Relaxed surfaces of Ti3Ge3TaGaO16 (Cmmm)

Miller indices refer to the conventional cell with roughly a = 12.8 Å, b = 12.8 Å, c = 5.9 Å. A slab's termination, or an adsorbate's site, needn't be the most stable one. Unless it was free, the lattice is the bulk crystal's, which may come from another functional.

A (110) slab (4 Ga, 12 Ge, 64 O, 4 Ta and 12 Ti atoms), relaxed in r2SCAN with the first 48 atoms held:
96
Lattice="5.8679 0 0 0 9.0984 0 0 0 32.628" pbc="T T F"
O 0 1.41 11.98
O 2.934 1.4 11.969
O 0 5.92 11.97
O 2.934 5.919 11.969
Ge 1.475 6.799 12.849
Ge 4.393 6.799 12.849
Ti 1.508 2.296 12.851
Ti 4.36 2.296 12.851
O 0 3.167 13.737
O 2.934 3.179 13.748
O 0 7.665 13.715
O 2.934 7.667 13.717
O 1.458 5.477 14.216
O 4.41 5.477 14.216
O 1.465 0.892 14.256
O 4.403 0.892 14.256
Ti 0 0 15.148
Ti 2.934 0 15.148
Ta 0 4.549 15.148
Ga 2.934 4.549 15.148
O 1.465 8.206 16.04
O 4.403 8.206 16.04
O 1.458 3.622 16.08
O 4.41 3.622 16.08
O 2.934 5.919 16.548
O 0 1.433 16.581
O 2.934 1.431 16.579
O 0 5.931 16.559
Ge 1.475 2.299 17.447
Ge 4.393 2.299 17.447
Ti 1.508 6.802 17.444
Ti 4.36 6.802 17.444
O 0 3.179 18.326
O 2.934 3.18 18.327
O 0 7.688 18.315
O 2.934 7.698 18.327
O 1.458 0.932 18.77
O 4.41 0.932 18.77
O 1.465 5.408 18.839
O 4.403 5.408 18.839
Ta 0 0.001 19.697
Ga 2.934 0.001 19.697
Ge 0 4.55 19.697
Ge 2.934 4.55 19.697
O 1.465 3.692 20.555
O 4.403 3.692 20.555
O 1.458 8.168 20.625
O 4.41 8.168 20.625
O 0 1.831 7.429
O 2.934 1.834 7.425
O 2.934 6.022 7.378
O 0 6.146 7.362
Ti 1.494 6.645 8.313
Ti 4.374 6.645 8.313
Ge 1.471 2.281 8.421
Ge 4.397 2.281 8.421
O 2.934 7.826 9.047
O 0 7.846 9.082
O 0 3.339 9.246
O 2.934 3.337 9.25
O 1.456 0.993 9.7
O 4.412 0.993 9.7
O 1.465 5.48 9.773
O 4.403 5.48 9.773
Ga 2.934 9.061 10.515
Ge 0 4.564 10.641
Ge 2.934 4.568 10.641
Ta 0 9.044 10.568
O 1.466 3.726 11.48
O 4.402 3.726 11.48
O 1.462 8.146 11.493
O 4.405 8.146 11.493
O 0 1.416 21.106
O 2.934 1.389 21.107
O 0 5.934 21.053
O 2.934 5.93 21.059
Ge 1.472 6.782 21.905
Ge 4.396 6.782 21.905
Ti 1.519 2.263 22.011
Ti 4.349 2.263 22.011
O 0 7.742 22.741
O 2.934 7.741 22.743
O 2.934 3.25 22.843
O 0 3.226 22.92
O 1.462 1.028 23.429
O 4.406 1.028 23.429
O 1.456 5.677 23.355
O 4.412 5.677 23.355
Ga 2.934 4.64 24.17
Ti 0 8.922 24.166
Ti 2.934 8.917 24.177
Ta 0 4.513 24.282
O 1.466 8.369 25.127
O 4.402 8.369 25.127
O 1.494 4.142 25.293
O 4.374 4.142 25.293

A (100) slab (4 Ga, 12 Ge, 64 O, 4 Ta and 12 Ti atoms), relaxed in r2SCAN:
96
Lattice="5.8679 0 0 0 12.868 0 0 0 27.7661" pbc="T T F"
O 0 10.655 6.841
O 0 7.305 7.095
O 2.934 8.337 7.12
O 2.934 6.02 7.6
Ti 1.57 7.486 7.955
Ti 4.298 7.486 7.955
Ga 2.934 4.322 8.316
O 1.461 3.339 8.621
O 4.407 3.339 8.621
Ta 0 10.674 8.558
O 1.321 9.202 9.015
O 4.547 9.202 9.015
O 1.337 12.143 9.292
O 4.531 12.143 9.292
O 1.444 6.422 9.594
O 4.424 6.422 9.594
Ti 2.934 12.471 10.321
O 2.934 1.722 10.362
O 0 1.773 10.408
Ge 1.459 3.026 10.367
Ge 4.409 3.026 10.367
O 2.934 4.368 10.536
O 0 4.299 10.687
Ti 0 12.751 10.716
Ge 0 6.175 10.818
O 2.934 10.517 10.802
Ge 2.934 6.222 10.859
O 2.934 8.097 10.926
Ge 1.466 9.291 10.943
Ge 4.402 9.291 10.943
O 0 10.518 10.866
O 0 8.068 11.038
O 1.513 12.645 11.774
O 4.355 12.645 11.774
O 1.475 6.122 12.025
O 4.393 6.122 12.025
O 1.481 2.943 12.343
O 4.387 2.943 12.343
O 1.46 9.345 12.804
O 4.408 9.345 12.804
Ta 0 2.954 13.609
O 0 0.967 13.711
Ga 2.934 2.934 13.676
O 2.934 0.969 13.761
O 2.934 11.332 13.841
Ti 1.515 12.587 13.774
Ti 4.353 12.587 13.774
O 0 4.908 13.911
O 2.934 4.898 13.926
O 0 11.342 13.855
Ti 1.515 6.153 13.992
Ti 4.353 6.153 13.992
O 2.934 7.403 14.005
O 0 7.401 14.055
Ga 2.934 9.368 14.09
Ta 0 9.388 14.157
O 1.46 2.911 14.962
O 4.408 2.911 14.962
O 1.481 9.377 15.423
O 4.387 9.377 15.423
O 1.475 12.556 15.741
O 4.393 12.556 15.741
O 1.513 6.211 15.992
O 4.355 6.211 15.992
O 0 1.634 16.729
O 2.934 1.663 16.84
Ge 1.466 2.857 16.823
Ge 4.402 2.857 16.823
O 0 4.084 16.901
Ge 0 12.609 16.948
Ge 2.934 12.656 16.907
O 2.934 4.083 16.964
Ti 0 6.317 17.05
O 0 10.733 17.08
O 2.934 10.802 17.23
Ti 2.934 6.037 17.445
O 0 8.207 17.359
O 2.934 8.156 17.404
Ge 1.459 9.46 17.4
Ge 4.409 9.46 17.4
O 1.444 12.856 18.172
O 4.424 12.856 18.172
O 1.337 5.709 18.474
O 4.531 5.709 18.474
O 1.321 2.768 18.751
O 4.547 2.768 18.751
O 1.461 9.773 19.146
O 4.407 9.773 19.146
Ta 0 4.24 19.208
Ga 2.934 10.756 19.45
Ti 1.57 1.052 19.811
Ti 4.298 1.052 19.811
O 2.934 12.454 20.166
O 2.934 1.903 20.646
O 0 0.871 20.671
O 0 4.221 20.926

A (010) slab (4 Ga, 12 Ge, 64 O, 4 Ta and 12 Ti atoms), relaxed in r2SCAN with the first 40 atoms held:
96
Lattice="5.8679 0 0 0 12.8661 0 0 0 27.0884" pbc="T T F"
Ti 0 0 11.947
Ti 2.934 0 11.947
O 1.465 1.262 11.947
O 4.403 1.262 11.947
Ti 1.508 3.248 11.947
Ti 4.36 3.248 11.947
O 1.465 5.22 11.947
O 4.403 5.22 11.947
Ge 0 6.433 11.947
Ge 2.934 6.433 11.947
O 1.465 7.646 11.947
O 4.403 7.646 11.947
Ti 1.508 9.619 11.947
Ti 4.36 9.619 11.947
O 1.465 11.604 11.947
O 4.403 11.604 11.947
O 0 3.237 13.189
O 2.934 3.238 13.204
O 0 9.629 13.189
O 2.934 9.628 13.204
O 0 6.433 13.885
O 2.934 6.433 13.884
O 0 0 13.973
O 2.934 0 13.97
Ge 1.475 6.433 15.129
Ge 4.393 6.433 15.129
Ge 1.475 0 15.198
Ge 4.393 0 15.198
O 1.458 1.902 15.166
O 4.41 1.902 15.166
Ta 0 3.217 15.164
Ga 2.934 3.217 15.164
O 1.458 4.531 15.161
O 4.41 4.531 15.161
O 1.458 8.335 15.161
O 4.41 8.335 15.161
Ta 0 9.65 15.164
Ga 2.934 9.65 15.164
O 1.458 10.964 15.166
O 4.41 10.964 15.166
O 0 0 7.51
O 2.934 0 7.483
O 0 6.433 7.579
O 2.934 6.433 7.553
Ge 1.482 0 8.548
Ge 4.386 0 8.548
O 1.47 1.975 8.538
O 4.398 1.975 8.538
O 1.475 4.451 8.542
O 4.393 4.451 8.542
O 1.475 8.415 8.542
O 4.393 8.415 8.542
O 1.47 10.892 8.538
O 4.398 10.892 8.538
Ge 1.483 6.433 8.614
Ge 4.385 6.433 8.614
Ta 0 3.222 8.808
Ga 2.934 3.209 8.789
Ta 0 9.644 8.808
Ga 2.934 9.657 8.789
O 0 0 9.984
O 2.934 0 9.969
O 0 6.433 10.032
O 2.934 6.433 10.021
O 0 3.245 10.658
O 2.934 3.244 10.685
O 0 9.621 10.658
O 2.934 9.622 10.685
O 0 0 16.433
O 2.934 0 16.428
O 0 6.433 16.369
O 2.934 6.433 16.366
O 0 3.222 17.103
O 2.934 3.213 17.137
O 0 9.644 17.103
O 2.934 9.653 17.137
Ge 0 0 18.236
Ge 2.934 0 18.226
Ti 0 6.433 18.228
Ti 2.934 6.433 18.222
O 1.468 1.161 18.506
O 4.4 1.161 18.506
O 1.466 5.236 18.539
O 4.401 5.236 18.539
O 1.466 7.63 18.539
O 4.401 7.63 18.539
O 1.468 11.705 18.506
O 4.4 11.705 18.506
Ti 1.495 3.204 18.555
Ti 4.372 3.204 18.555
Ti 1.495 9.662 18.555
Ti 4.372 9.662 18.555
O 0 3.172 19.612
O 0 9.694 19.612
O 2.934 3.181 19.668
O 2.934 9.685 19.668

A (310) slab (6 Ga, 18 Ge, 96 O, 6 Ta and 18 Ti atoms), relaxed in r2SCAN with the first 80 atoms held:
144
Lattice="5.8679 0 0 0 20.3459 0 0 0 29.7487" pbc="T T F"
Ti 1.508 9.165 11.72
Ti 4.36 9.165 11.72
Ge 1.475 19.36 11.76
Ge 4.393 19.36 11.76
O 1.465 15.877 11.93
O 4.403 15.877 11.93
O 1.458 5.685 11.979
O 4.41 5.685 11.979
O 0 10.34 12.123
O 2.934 10.355 12.127
O 0 0.195 12.154
O 2.934 0.196 12.154
Ge 0 2.034 12.767
Ge 2.934 2.034 12.767
Ta 0 12.207 12.767
Ga 2.934 12.207 12.767
O 0 3.873 13.38
O 2.934 3.872 13.379
O 0 14.074 13.41
O 2.934 14.059 13.407
O 1.465 8.537 13.604
O 4.403 8.537 13.604
O 1.458 18.729 13.555
O 4.41 18.729 13.555
Ge 1.475 5.054 13.773
Ge 4.393 5.054 13.773
Ti 1.508 15.249 13.813
Ti 4.36 15.249 13.813
O 1.465 1.65 13.918
O 4.403 1.65 13.918
O 1.458 11.794 14.015
O 4.41 11.794 14.015
O 0 6.216 14.16
O 2.934 6.218 14.161
O 0 16.431 14.196
O 2.934 16.445 14.202
Ti 0 8.138 14.801
Ti 2.934 8.138 14.801
Ta 0 18.311 14.801
Ga 2.934 18.311 14.801
O 0 10.06 15.442
O 2.934 10.058 15.441
O 0 20.191 15.406
O 2.934 20.176 15.4
O 1.458 4.482 15.587
O 4.41 4.482 15.587
O 1.465 14.626 15.684
O 4.403 14.626 15.684
Ti 1.508 1.027 15.789
Ti 4.36 1.027 15.789
Ge 1.475 11.222 15.829
Ge 4.393 11.222 15.829
O 1.465 7.739 15.998
O 4.403 7.739 15.998
O 1.458 17.893 16.047
O 4.41 17.893 16.047
O 0 2.202 16.192
O 2.934 2.217 16.196
O 0 12.403 16.222
O 2.934 12.404 16.223
Ta 0 4.069 16.835
Ga 2.934 4.069 16.835
Ge 0 14.242 16.835
Ge 2.934 14.242 16.835
O 0 16.081 17.448
O 2.934 16.08 17.448
O 0 5.936 17.479
O 2.934 5.921 17.475
O 1.458 10.591 17.624
O 4.41 10.591 17.624
O 1.465 0.399 17.673
O 4.403 0.399 17.673
Ge 1.475 17.261 17.842
Ge 4.393 17.261 17.842
Ti 1.508 7.111 17.882
Ti 4.36 7.111 17.882
O 1.465 13.858 17.986
O 4.403 13.858 17.986
O 1.458 3.656 18.084
O 4.41 3.656 18.084
O 1.493 20.099 7.512
O 4.375 20.099 7.512
Ta 0 20.341 8.553
Ga 2.934 20.236 8.736
O 0 1.885 8.928
O 2.934 1.835 9.084
O 1.5 6.349 9.489
O 4.368 6.349 9.489
O 1.465 16.533 9.587
O 4.403 16.533 9.587
Ti 1.506 2.951 9.795
Ti 4.362 2.951 9.795
O 0 4.1 9.902
O 2.934 4.11 9.93
O 1.442 19.884 9.978
O 4.426 19.884 9.978
Ta 0 6.173 10.523
Ga 2.934 6.11 10.729
Ti 0 16.445 10.721
Ti 2.934 16.443 10.699
O 0 8.134 11.006
O 2.934 8.112 11.057
O 0 18.224 11.399
O 2.934 18.229 11.383
O 1.467 2.389 11.541
O 4.401 2.389 11.541
O 1.456 12.528 11.614
O 4.412 12.528 11.614
O 0 8.322 18.226
O 2.934 8.336 18.229
O 0 18.196 18.505
O 2.934 18.197 18.512
Ta 0 10.192 18.86
Ga 2.934 10.218 18.889
Ti 0 0.025 19.054
Ti 2.934 0.025 19.058
O 0 12.021 19.601
O 2.934 12.03 19.623
O 0 1.913 19.7
O 2.934 1.914 19.703
O 1.459 6.48 19.691
O 4.409 6.48 19.691
Ge 1.472 3.166 19.82
Ge 4.396 3.166 19.82
Ti 1.486 13.372 19.826
Ti 4.381 13.372 19.826
O 1.467 19.939 20.045
O 4.4 19.939 20.045
O 1.458 9.757 20.11
O 4.409 9.757 20.11
O 0 4.151 20.395
O 2.934 4.155 20.396
O 0 14.297 20.424
O 2.934 14.367 20.372
Ge 0 6.148 21.069
Ge 2.934 6.146 21.074
O 0 7.939 21.597
O 2.934 7.939 21.593
Ge 1.471 9.215 21.859
Ge 4.397 9.215 21.859
O 1.466 5.683 22.017
O 4.401 5.683 22.017
O 0 10.116 22.505
O 2.934 10.113 22.514
